Relaxed point defects in As2Te3 (P21/c)

Each is one defect in a periodic cell, named by the atoms that it adds and removes. Nearby atoms may have rearranged, and its site needn't be the most stable one. Unless it was free, the lattice is the bulk crystal's, which may come from another functional.

One Te vacancy (As24Te35, charge +2), relaxed in r2SCAN+rVV10:
59
Lattice="0 10.6264 0 0.1441 0 13.0857 13.3096 0 -0.0188" pbc="T T T"
As 4.103 6.981 0.109
As 8.502 7.06 0.149
As 12.959 7.083 0.164
Te 9.153 9.375 1.207
Te 0.349 9.376 1.28
Te 4.465 9.307 1.388
Te 6.355 2.089 1.549
Te 1.891 2.132 1.551
Te 10.785 2.107 1.559
Te 2.441 6.092 1.995
Te 6.85 6.141 2.003
Te 11.268 6.146 1.984
As 2.28 8.583 2.883
As 6.441 8.465 3.105
As 10.783 8.475 3.074
As 0.245 3.142 3.391
As 4.743 3.144 3.408
As 9.174 3.151 3.419
Te 4.205 0.845 4.533
Te 8.71 0.824 4.521
Te 13.174 0.848 4.563
Te 9.14 7.479 4.946
Te 4.861 7.398 4.966
Te 1.959 4.166 5.145
Te 6.403 4.047 5.267
Te 10.844 4.064 5.259
As 7.092 1.791 6.386
As 11.538 1.824 6.403
As 2.531 1.934 6.352
As 10.696 8.873 6.646
As 6.405 8.775 6.67
As 2.334 9.122 7.008
Te 2.655 6.543 7.701
Te 6.999 6.524 7.849
Te 11.408 6.631 7.773
Te 4.147 3.229 8.098
Te 8.653 3.177 8.085
Te 13.083 3.236 8.1
Te 4.534 9.685 8.482
Te 9.102 9.816 8.555
Te 0.415 9.837 8.66
As 8.733 7.449 9.634
As 13.151 7.453 9.602
As 4.307 7.277 9.653
As 2.572 2.136 9.983
As 7.082 2.131 9.969
As 11.498 2.165 9.973
Te 2.148 4.481 11.05
Te 6.598 4.452 11.052
Te 11.058 4.493 11.07
Te 2.689 8.384 11.5
Te 7.071 8.473 11.53
Te 11.571 8.475 11.499
Te 4.274 1.238 11.815
Te 8.769 1.262 11.815
Te 13.165 1.264 11.828
As 0.492 3.547 12.921
As 4.959 3.493 12.922
As 9.411 3.532 12.925

One Te vacancy (As24Te35, charge -2), relaxed in r2SCAN+rVV10:
59
Lattice="0 10.6264 0 0.1441 0 13.0857 13.3096 0 -0.0188" pbc="T T T"
As 8.731 7.178 0.118
As 12.882 6.99 0.155
As 4.082 7.104 0.176
Te 4.753 9.374 1.239
Te 0.273 9.249 1.296
Te 9.148 9.435 1.322
Te 1.959 2.085 1.614
Te 6.423 2.189 1.614
Te 10.834 2.229 1.628
Te 6.925 6.155 1.959
Te 2.503 6.105 2.115
Te 11.217 6.113 2.1
As 6.481 8.477 3.043
As 10.833 8.47 3.144
As 1.941 8.398 3.174
As 0.371 3.172 3.471
As 4.779 3.188 3.48
As 9.289 3.332 3.524
Te 8.773 0.961 4.537
Te 4.32 0.844 4.569
Te 13.202 0.842 4.559
Te 4.796 7.453 4.932
Te 9.233 7.462 5.026
Te 0.169 7.446 5.199
Te 2.033 4.076 5.314
Te 6.438 4.13 5.316
Te 10.968 4.156 5.429
As 2.682 1.795 6.433
As 11.595 1.804 6.439
As 7.148 1.865 6.427
As 1.885 8.88 6.649
As 6.311 8.865 6.637
As 10.759 9.025 6.617
Te 2.643 6.611 7.749
Te 7.001 6.633 7.787
As 12.032 7.406 7.896
Te 13.135 3.147 8.146
Te 4.246 3.178 8.146
Te 8.708 3.25 8.146
Te 0.131 9.509 8.546
Te 9.074 9.95 8.489
Te 4.697 9.836 8.552
As 8.738 7.597 9.545
As 4.26 7.498 9.637
As 11.545 1.997 9.988
As 2.681 2.093 10.022
As 7.125 2.169 10.022
Te 11.17 4.418 10.997
Te 2.157 4.423 11.085
Te 6.618 4.503 11.094
Te 11.45 8.002 11.437
Te 2.597 8.401 11.518
Te 7.184 8.482 11.52
Te 13.194 1.139 11.851
Te 4.373 1.238 11.872
Te 8.797 1.289 11.878
As 9.499 3.599 12.911
As 0.538 3.435 12.96
As 4.987 3.531 12.966

One Te vacancy (As24Te35, charge +1, atomic moments summing to 0.5 μB), loosely relaxed in r2SCAN+rVV10:
59
Lattice="0 10.6264 0 0.1441 0 13.0857 13.3096 0 -0.0188" pbc="T T T"
As 4.039 6.997 0.128
As 8.51 7.066 0.126
As 12.966 7.074 0.183
Te 9.172 9.366 1.201
Te 0.344 9.348 1.313
Te 4.492 9.283 1.333
Te 1.902 2.13 1.557
Te 6.349 2.093 1.554
Te 10.789 2.116 1.561
Te 6.858 6.133 1.981
Te 11.258 6.13 1.99
Te 2.379 6.083 2.091
As 2.172 8.492 3.037
As 6.411 8.47 3.039
As 10.808 8.465 3.067
As 0.274 3.159 3.404
As 4.743 3.156 3.413
As 9.178 3.16 3.422
Te 8.705 0.831 4.513
Te 4.198 0.858 4.539
Te 13.207 0.859 4.578
Te 4.852 7.415 4.941
Te 9.165 7.478 4.938
Te 1.988 4.171 5.157
Te 6.41 4.058 5.273
Te 10.849 4.069 5.263
As 7.081 1.791 6.379
As 11.55 1.823 6.401
As 2.557 1.911 6.376
As 10.731 8.877 6.629
As 6.4 8.773 6.655
As 2.307 9.118 6.963
Te 2.588 6.559 7.699
Te 11.471 6.642 7.737
Te 7.025 6.542 7.836
Te 4.174 3.229 8.103
Te 8.642 3.171 8.086
Te 13.085 3.236 8.105
Te 4.508 9.699 8.435
Te 9.149 9.823 8.554
Te 0.405 9.867 8.638
As 8.748 7.473 9.638
As 13.186 7.478 9.586
As 4.218 7.311 9.659
As 2.597 2.135 9.976
As 7.08 2.117 9.974
As 11.504 2.162 9.982
Te 6.59 4.445 11.042
Te 2.157 4.478 11.05
Te 11.055 4.492 11.068
Te 2.647 8.408 11.513
Te 7.072 8.469 11.521
Te 11.59 8.469 11.496
Te 4.278 1.209 11.812
Te 8.77 1.248 11.821
Te 13.169 1.258 11.841
As 0.51 3.545 12.927
As 4.953 3.477 12.908
As 9.408 3.529 12.918

One Te vacancy (As24Te35, charge -1, atomic moments summing to 0.5 μB), loosely relaxed in r2SCAN+rVV10:
59
Lattice="0 10.6264 0 0.1441 0 13.0857 13.3096 0 -0.0188" pbc="T T T"
As 12.831 7.107 -0.008
As 4.042 7.06 0.104
As 8.608 7.065 0.19
Te 0.272 9.34 1.179
Te 4.711 9.314 1.24
Te 9.215 9.34 1.313
Te 1.902 2.124 1.596
Te 6.369 2.123 1.609
Te 10.808 2.174 1.634
Te 2.402 6.102 1.975
Te 6.934 6.102 2.019
Te 11.311 6.112 2.005
As 1.968 8.458 3.022
As 6.425 8.43 3.074
As 10.954 8.452 3.146
As 4.738 3.143 3.469
As 0.298 3.162 3.473
As 9.245 3.277 3.512
Te 4.252 0.813 4.572
Te 13.162 0.847 4.595
Te 8.819 0.902 4.583
Te 4.804 7.367 4.928
Te 0.387 7.474 4.999
Te 9.448 7.484 5.134
Te 6.411 4.046 5.311
Te 1.987 4.076 5.296
Te 10.907 4.159 5.399
As 2.627 1.808 6.429
As 7.128 1.779 6.415
As 11.535 1.827 6.45
As 2.055 8.84 6.632
As 6.366 8.793 6.606
As 10.931 8.979 6.875
Te 2.673 6.558 7.76
Te 7.017 6.553 7.78
Te 4.224 3.155 8.139
Te 8.652 3.175 8.148
Te 13.066 3.271 8.126
Te 0.465 9.771 8.526
Te 4.762 9.799 8.495
Te 9.051 9.866 8.465
As 12.274 7.675 8.714
As 4.339 7.466 9.609
As 8.686 7.514 9.594
As 2.617 2.123 10.007
As 7.057 2.125 10.026
As 11.495 2.127 9.967
Te 2.122 4.456 11.089
Te 6.606 4.464 11.098
Te 11.037 4.459 11.068
Te 11.507 8.482 11.21
Te 2.651 8.436 11.436
Te 7.118 8.417 11.557
Te 13.15 1.21 11.816
Te 4.28 1.23 11.866
Te 8.752 1.244 11.868
As 0.488 3.497 12.951
As 4.963 3.5 12.967
As 9.413 3.53 12.96

One As vacancy (As23Te36, charge -3), relaxed in r2SCAN+rVV10:
59
Lattice="0 10.6264 0 0.1441 0 13.0857 13.3096 0 -0.0188" pbc="T T T"
As 4.059 7.139 0.147
As 12.942 7.1 0.147
As 8.529 7.079 0.154
Te 0.213 9.423 1.23
Te 4.771 9.448 1.184
Te 9.216 9.379 1.206
Te 10.778 2.127 1.548
Te 6.348 2.142 1.553
Te 1.926 2.154 1.614
Te 11.33 6.137 2.037
Te 6.86 6.161 2
Te 2.443 6.253 2.036
As 6.459 8.535 3.039
As 10.842 8.483 3.107
As 1.868 8.64 3.125
As 4.727 3.175 3.431
As 9.274 3.177 3.519
As 0.062 2.943 3.622
Te 4.309 0.836 4.519
Te 8.631 0.781 4.484
Te 0.136 0.593 4.728
Te 4.835 7.528 4.926
Te 0.364 7.401 4.961
Te 9.216 7.459 4.966
Te 11.009 3.806 5.316
Te 1.912 3.974 5.292
Te 6.436 4.08 5.262
As 2.422 1.617 6.245
As 7.063 1.793 6.348
As 1.883 8.823 6.676
As 6.412 8.84 6.689
As 10.811 8.8 6.655
Te 11.523 6.449 7.701
Te 2.681 6.537 7.759
Te 7.047 6.549 7.798
Te 4.097 3.306 8.03
Te 8.731 3.065 8.051
Te 13.224 3.325 8.193
Te 0.239 9.743 8.521
Te 4.766 9.821 8.536
Te 9.224 9.776 8.542
As 8.76 7.428 9.619
As 13.135 7.386 9.59
As 4.288 7.481 9.627
As 2.379 2.407 9.849
As 6.986 2.193 9.922
As 11.598 2.241 9.911
Te 6.623 4.493 11.105
Te 10.958 4.494 11.08
Te 2.273 4.631 11.211
Te 2.648 8.502 11.482
Te 7.15 8.461 11.489
Te 11.553 8.46 11.467
Te 4.204 1.285 11.679
Te 8.643 1.251 11.805
Te 13.249 1.354 11.811
As 4.881 3.459 12.901
As 9.318 3.515 12.913
As 0.605 3.576 13.02

One interstitial Te atom (As24Te37, charge -2), relaxed in r2SCAN+rVV10:
61
Lattice="0 10.6264 0 0.1441 0 13.0857 13.3096 0 -0.0188" pbc="T T T"
As 0.345 3.325 0.004
As 8.528 7.248 0.044
As 12.684 6.904 0.143
Te 9.17 9.512 1.216
Te 4.978 9.688 1.247
Te 0.171 9.16 1.261
Te 10.754 2.101 1.618
Te 10.502 6.122 1.624
Te 1.872 1.852 1.659
Te 6.342 2.313 1.686
Te 2.868 6.251 1.724
Te 6.87 6.271 1.913
Te 13.335 5.228 2.534
As 10.775 8.347 3.026
As 2.059 8.433 2.974
As 6.543 8.589 3.084
As 4.638 3.212 3.523
As 9.276 3.234 3.516
As 0.217 2.717 3.612
Te 4.328 0.836 4.613
Te 8.717 0.918 4.643
Te 0.594 7.272 4.898
Te 4.838 7.538 4.867
Te 13.069 0.31 4.96
Te 9.218 7.396 4.969
Te 1.862 3.87 5.35
Te 11.075 4.007 5.274
Te 6.327 4.19 5.33
As 2.684 1.677 6.525
As 11.497 1.702 6.512
As 7.066 1.933 6.452
As 10.941 8.681 6.635
As 6.39 8.924 6.591
As 1.946 8.868 6.667
Te 2.701 6.619 7.783
Te 7.033 6.691 7.779
Te 11.383 6.419 7.864
Te 13.101 3.088 8.191
Te 4.141 3.232 8.17
Te 8.62 3.3 8.177
Te 9.312 9.904 8.353
Te 4.766 9.96 8.404
Te 0.194 9.68 8.454
As 13.107 7.374 9.635
As 4.368 7.657 9.578
As 8.677 7.712 9.618
As 6.981 2.246 10.016
As 11.521 2.053 10.065
As 2.559 2.175 10.07
Te 6.562 4.576 11.148
Te 11.091 4.406 11.161
Te 2.122 4.472 11.258
Te 7.08 9.026 11.269
Te 11.487 8.448 11.416
Te 2.746 8.603 11.444
Te 13.218 1.045 11.808
Te 8.61 1.216 11.831
Te 4.318 1.271 11.846
As 9.394 3.534 12.971
As 4.885 3.568 12.966
As 4.609 7.473 13.059

One interstitial As atom (As25Te36, charge +5), relaxed in r2SCAN+rVV10:
61
Lattice="0 10.6264 0 0.1441 0 13.0857 13.3096 0 -0.0188" pbc="T T T"
As 8.669 6.939 0.048
As 12.842 7.02 -0.001
As 3.957 7.318 0.546
Te 6.003 10.099 1.018
Te 9.435 9.209 1.198
Te 13.264 9.226 1.373
Te 1.933 1.984 1.562
Te 10.849 1.993 1.577
Te 6.295 2.228 1.626
Te 2.126 5.899 1.889
Te 11.294 5.875 1.873
Te 6.922 6.313 1.935
As 3.794 9.19 2.282
As 11.004 8.165 3.106
As 7.271 8.622 3.134
As 1.48 8.048 3.186
As 9.233 3.06 3.398
As 0.325 3.009 3.479
As 4.473 3.205 3.555
Te 4.877 7.851 4.369
Te 8.693 0.818 4.631
Te 13.188 0.722 4.651
Te 4.344 0.854 4.71
Te 9.185 7.227 4.946
Te 2.109 4.012 5.218
Te 10.934 4.003 5.202
Te 6.363 4.167 5.157
Te 0.075 7.16 5.327
As 11.522 1.77 6.449
As 7.018 1.962 6.404
As 2.635 1.794 6.516
As 10.727 8.752 6.593
As 1.781 8.763 6.669
As 6.443 9.071 6.825
Te 11.439 6.489 7.814
Te 6.523 6.597 7.804
Te 2.612 6.585 7.892
Te 13.111 3.196 8.106
Te 8.651 3.298 8.078
Te 4.187 3.204 8.191
Te 8.903 9.614 8.357
Te 0.223 9.807 8.528
Te 4.735 9.954 8.616
As 8.549 7.218 9.43
As 13.198 7.46 9.602
As 4.309 7.589 9.71
As 11.513 2.115 10
As 2.509 2.18 10.011
As 7.101 2.17 9.973
Te 11.081 4.438 11.112
Te 6.615 4.466 11.145
Te 2.227 4.487 11.203
Te 11.446 8.421 11.37
Te 7.201 8.309 11.453
Te 8.865 1.185 11.685
Te 2.707 8.612 11.731
Te 4.244 1.188 11.811
Te 13.226 1.181 11.804
As 9.459 3.39 12.941
As 4.798 3.551 12.851
As 0.529 3.44 12.991

One interstitial As atom (As25Te36, charge +3), relaxed in r2SCAN+rVV10:
61
Lattice="0 10.6264 0 0.1441 0 13.0857 13.3096 0 -0.0188" pbc="T T T"
As 4.136 7.01 0.116
As 8.764 7.061 0.118
As 13.136 7.275 0.128
Te 5.336 9.128 1.106
Te 9.313 9.367 1.209
As 3.507 0.66 1.269
Te 0.466 9.543 1.316
Te 5.775 2.172 1.511
Te 10.772 2.188 1.582
Te 1.714 2.855 1.605
Te 7.191 5.995 2.007
Te 11.528 6.255 1.982
Te 2.529 6.281 2.071
As 10.979 8.55 3.094
As 6.768 8.273 3.235
As 2.125 8.612 3.169
As 9.118 3.092 3.45
As 13.254 3.413 3.599
As 4.484 3.331 3.655
Te 13.07 0.929 4.443
Te 4.14 0.89 4.529
Te 8.716 0.765 4.573
Te 4.976 7.401 4.991
Te 9.407 7.422 4.951
Te 0.517 7.543 4.988
Te 10.75 4.056 5.344
Te 1.812 4.147 5.378
Te 6.348 4.052 5.351
As 2.341 1.74 6.315
As 7.061 1.743 6.396
As 11.429 1.709 6.371
As 6.534 8.83 6.712
As 2.113 8.873 6.727
As 10.943 8.863 6.66
Te 11.672 6.589 7.749
Te 7.165 6.535 7.779
Te 2.774 6.58 7.797
Te 3.943 3.028 8.118
Te 8.616 3.114 8.116
Te 12.974 3.145 8.142
Te 0.435 9.838 8.543
Te 4.86 9.802 8.52
Te 9.284 9.76 8.517
As 8.934 7.403 9.569
As 4.476 7.465 9.624
As 13.299 7.515 9.632
As 2.131 2.142 9.883
As 7.021 2.079 9.979
As 11.33 2.061 9.996
Te 1.966 4.523 10.94
Te 6.483 4.443 10.986
Te 10.894 4.452 10.989
Te 7.327 8.387 11.446
Te 2.853 8.519 11.501
Te 11.664 8.562 11.472
Te 4.141 1.182 11.692
Te 8.671 1.217 11.861
Te 13.046 1.301 11.885
As 4.622 3.667 12.631
As 0.175 3.748 12.754
As 9.317 3.51 12.93

One interstitial As atom (As25Te36, charge +4, atomic moments summing to 0.6 μB), loosely relaxed in r2SCAN+rVV10:
61
Lattice="0 10.6264 0 0.1441 0 13.0857 13.3096 0 -0.0188" pbc="T T T"
As 12.92 6.935 0.157
Te 6.257 10.223 0.167
As 8.547 7.041 0.306
Te 0.128 9.26 1.27
Te 9.315 9.363 1.309
Te 1.854 2.058 1.601
Te 10.754 2.076 1.578
As 4.716 8.523 1.574
Te 6.237 2.339 1.656
Te 2.28 6.043 1.983
Te 11.31 5.991 2.061
Te 6.536 6.569 2.053
As 1.865 8.412 3.081
As 11.026 8.368 3.11
As 9.145 3.115 3.429
As 0.245 3.115 3.456
As 4.51 3.241 3.538
As 7.193 8.527 3.77
Te 4.276 0.834 4.524
Te 8.692 0.831 4.63
Te 13.096 0.794 4.552
Te 9.243 7.3 4.967
Te 0.322 7.406 4.995
Te 5.075 7.673 5.187
Te 1.962 4.016 5.274
Te 10.816 4.029 5.265
Te 6.297 4.146 5.288
As 2.618 1.739 6.387
As 11.499 1.791 6.433
As 6.947 1.855 6.36
As 1.852 8.862 6.663
As 10.946 8.965 6.813
As 6.497 8.973 7.049
Te 2.583 6.589 7.726
Te 11.289 6.508 7.837
Te 7.081 6.57 7.903
Te 4.143 3.168 8.118
Te 8.55 3.185 8.082
Te 13.079 3.217 8.097
Te 13.361 9.706 8.454
Te 9.286 9.761 8.696
Te 4.695 9.823 8.763
As 9.064 7.266 9.52
As 4.115 7.447 9.679
As 13.098 7.371 9.661
As 2.436 2.149 9.879
As 7.021 2.084 9.948
As 11.459 2.135 9.948
Te 2.014 4.433 11.046
Te 6.483 4.371 11.071
Te 11.01 4.45 11.086
Te 7.098 8.041 11.473
Te 11.495 8.359 11.543
Te 2.445 8.532 11.504
Te 8.856 1.211 11.682
Te 13.102 1.189 11.806
Te 3.971 1.193 11.897
As 9.35 3.448 12.923
As 4.786 3.512 12.904
As 0.441 3.436 12.973
As 3.884 6.91 13.042

One interstitial As atom (As25Te36, charge +2, atomic moments summing to 0.5 μB), loosely relaxed in r2SCAN+rVV10:
61
Lattice="0 10.6264 0 0.1441 0 13.0857 13.3096 0 -0.0188" pbc="T T T"
As 4.249 7.056 0.144
As 8.775 7.049 0.173
As 13.161 7.146 0.177
Te 5.237 9.307 1.113
Te 9.376 9.385 1.189
Te 0.613 9.503 1.234
As 3.112 0.636 1.356
Te 6.211 2.245 1.569
Te 10.636 2.237 1.551
Te 1.651 2.965 1.554
Te 7.116 6.093 2.026
Te 11.535 6.216 2.036
Te 2.656 6.289 2.102
As 11.04 8.565 3.076
As 6.754 8.414 3.17
As 2.196 8.621 3.173
As 9.001 3.191 3.43
As 4.643 3.328 3.478
As 13.221 3.393 3.556
Te 4.092 0.947 4.434
Te 13.038 0.913 4.398
Te 8.581 0.825 4.478
Te 9.448 7.504 4.947
Te 5.025 7.488 4.971
Te 0.572 7.591 4.989
Te 10.677 4.034 5.347
Te 6.288 4.077 5.377
Te 1.729 4.176 5.357
As 11.411 1.701 6.333
As 2.353 1.793 6.287
As 6.978 1.746 6.371
As 6.587 8.835 6.743
As 11.009 8.876 6.691
As 2.166 8.897 6.764
Te 11.721 6.571 7.724
Te 7.231 6.519 7.779
Te 2.83 6.566 7.765
Te 3.92 3.032 8.137
Te 8.546 3.058 8.129
Te 12.943 3.084 8.112
Te 9.351 9.748 8.556
Te 0.477 9.807 8.589
Te 4.917 9.767 8.577
As 4.504 7.407 9.635
As 8.983 7.381 9.584
As 13.369 7.445 9.619
As 6.923 2.014 9.965
As 11.302 1.985 9.962
As 2.182 2.132 9.973
Te 10.831 4.387 10.917
Te 1.865 4.534 10.941
Te 6.43 4.388 10.988
Te 2.867 8.437 11.497
Te 7.374 8.36 11.461
Te 11.737 8.441 11.489
Te 4.059 1.18 11.838
Te 8.585 1.191 11.855
Te 12.973 1.264 11.904
As 13.352 3.751 12.687
As 9.197 3.535 12.85
As 4.825 3.56 12.858

Te in place of one As atom (As23Te37, charge +1), loosely relaxed in r2SCAN+rVV10:
60
Lattice="0 10.6264 0 0.1441 0 13.0857 13.3096 0 -0.0188" pbc="T T T"
As 4.071 7.1 0.125
As 8.485 7.103 0.124
As 12.967 7.103 0.083
Te 9.209 9.348 1.239
Te 0.307 9.36 1.245
Te 4.729 9.375 1.231
Te 6.348 2.149 1.59
Te 1.916 2.161 1.591
Te 10.723 2.218 1.608
Te 11.354 6.099 1.933
Te 2.429 6.138 1.977
Te 6.836 6.149 1.985
As 10.913 8.42 3.039
As 2.007 8.472 3.076
As 6.38 8.48 3.082
As 4.714 3.176 3.444
As 9.04 3.307 3.386
As 0.318 3.191 3.455
Te 13.18 0.791 4.405
Te 4.3 0.832 4.536
Te 8.72 0.957 4.514
Te 9.32 7.301 4.901
Te 0.411 7.418 4.946
Te 4.777 7.43 4.943
Te 1.979 4.047 5.322
Te 6.357 4.113 5.297
Te 10.623 4.384 5.252
As 2.671 1.77 6.409
As 7.06 1.84 6.398
Te 11.478 1.834 6.37
As 6.352 8.797 6.648
As 10.871 8.735 6.685
As 1.938 8.816 6.666
Te 7.026 6.543 7.791
Te 11.509 6.487 7.845
Te 2.603 6.561 7.803
Te 4.19 3.142 8.148
Te 8.628 3.197 8.125
Te 13.169 3.224 8.255
Te 0.241 9.775 8.482
Te 4.755 9.784 8.522
Te 9.198 9.752 8.485
As 8.711 7.444 9.621
As 4.288 7.463 9.638
As 13.189 7.473 9.642
As 2.617 2.054 10.02
As 7.052 2.112 10.012
As 11.496 2.128 10.047
Te 2.112 4.428 11.01
Te 6.595 4.47 11.049
Te 11.061 4.483 11.092
Te 2.691 8.53 11.493
Te 7.12 8.51 11.482
Te 11.548 8.507 11.476
Te 13.131 1.226 11.907
Te 4.32 1.259 11.881
Te 8.74 1.254 11.866
As 0.504 3.533 12.934
As 4.971 3.559 12.933
As 9.364 3.563 12.916

As in place of one Te atom (As25Te35, charge -1), loosely relaxed in r2SCAN+rVV10:
60
Lattice="0 10.6264 0 0.1441 0 13.0857 13.3096 0 -0.0188" pbc="T T T"
As 4.055 7.071 0.133
As 8.527 7.091 0.146
As 12.953 7.127 0.146
Te 4.741 9.357 1.191
Te 9.183 9.388 1.215
Te 0.295 9.41 1.26
Te 6.296 2.125 1.596
Te 10.783 2.091 1.583
Te 1.895 2.169 1.621
Te 6.877 6.146 2.004
Te 2.41 6.168 2.013
Te 11.323 6.178 2.021
As 1.976 8.512 3.097
As 6.411 8.489 3.061
As 10.851 8.521 3.087
As 4.665 3.144 3.468
As 9.18 3.119 3.458
As 0.285 3.163 3.503
Te 4.159 0.773 4.468
Te 8.657 0.793 4.541
As 0.171 0.988 4.649
Te 0.398 7.441 4.969
Te 9.261 7.449 4.957
Te 4.817 7.453 4.951
Te 6.386 4.046 5.277
Te 10.845 3.971 5.314
Te 2.01 4.042 5.356
As 2.252 1.56 6.159
As 11.787 1.717 6.303
As 7.044 1.792 6.401
As 1.952 8.814 6.689
As 6.368 8.829 6.676
As 10.817 8.848 6.655
Te 2.704 6.519 7.779
Te 7.052 6.555 7.783
Te 11.484 6.568 7.76
Te 8.63 3.145 8.105
Te 13.109 3.201 8.132
Te 4.165 3.3 8.115
Te 4.736 9.812 8.522
Te 9.194 9.806 8.525
Te 0.342 9.771 8.559
As 13.153 7.439 9.62
As 4.326 7.47 9.634
As 8.746 7.463 9.61
As 2.614 2.22 9.935
As 11.48 2.148 9.975
As 6.945 2.209 9.97
Te 2.121 4.508 11.1
Te 10.972 4.471 11.056
Te 6.661 4.517 11.153
Te 2.687 8.486 11.487
Te 7.135 8.48 11.488
Te 11.548 8.49 11.483
Te 8.64 1.239 11.816
Te 4.274 1.292 11.812
Te 13.143 1.285 11.851
As 4.94 3.537 12.947
As 9.346 3.489 12.924
As 0.508 3.557 12.972
